Relaxed crystal structures

LiCa2AgAs2 (Pmc21), relaxed in r2SCAN:
{"group": "Pmc2_1", "cell": {"a": 4.274, "b": 8.14, "c": 7.261}, "sites": [["Ag", "2a", 0, 0.8139, 0.147], ["Li", "2b", 0.5, 0.6936, 0.8775], ["Ca", "2a", 0, 0.4383, 0.0335], ["Ca", "2b", 0.5, 0.0645, 0.9788], ["As", "2a", 0, 0.1374, 0.2689], ["As", "2b", 0.5, 0.3733, 0.7518]]}

LiCa3Ag2P3 (Amm2), relaxed in r2SCAN:
{"group": "Amm2", "cell": {"a": 4.164, "b": 12.148, "c": 6.991}, "sites": [["Li", "2a", 0, 0, 0.25], ["Ag", "4d", 0, 0.1237, 0.8925], ["Ca", "2b", 0.5, 0, 0.6033], ["Ca", "4e", 0.5, 0.2909, 0.723], ["P", "2b", 0.5, 0, 0.0252], ["P", "4d", 0, 0.1651, 0.5139]]}

Li2Ca3AgSb3 (Amm2), relaxed in r2SCAN:
{"group": "Amm2", "cell": {"a": 4.55, "b": 13.111, "c": 7.504}, "sites": [["Ag", "2a", 0, 0, 0.25], ["Li", "4d", 0, 0.1189, 0.8955], ["Ca", "2b", 0.5, 0, 0.5754], ["Ca", "4e", 0.5, 0.2908, 0.7201], ["Sb", "2b", 0.5, 0, 0.0046], ["Sb", "4d", 0, 0.1678, 0.5102]]}

NaCa3Ag2P3 (Amm2), relaxed in r2SCAN:
{"group": "Amm2", "cell": {"a": 4.214, "b": 12.21, "c": 7.228}, "sites": [["Na", "2a", 0, 0, 0.26], ["Ag", "4d", 0, 0.1249, 0.8941], ["Ca", "2b", 0.5, 0, 0.6182], ["Ca", "4e", 0.5, 0.2899, 0.7284], ["P", "2b", 0.5, 0, 0.0128], ["P", "4d", 0, 0.1698, 0.5279]]}

LiCa3Cu2As3 (Amm2), relaxed in r2SCAN:
{"group": "Amm2", "cell": {"a": 4.201, "b": 11.837, "c": 7.016}, "sites": [["Li", "2a", 0, 0, 0.25], ["Cu", "4d", 0, 0.1179, 0.8974], ["Ca", "2b", 0.5, 0, 0.6095], ["Ca", "4e", 0.5, 0.2875, 0.7389], ["As", "2b", 0.5, 0, 0.0175], ["As", "4d", 0, 0.1702, 0.5295]]}
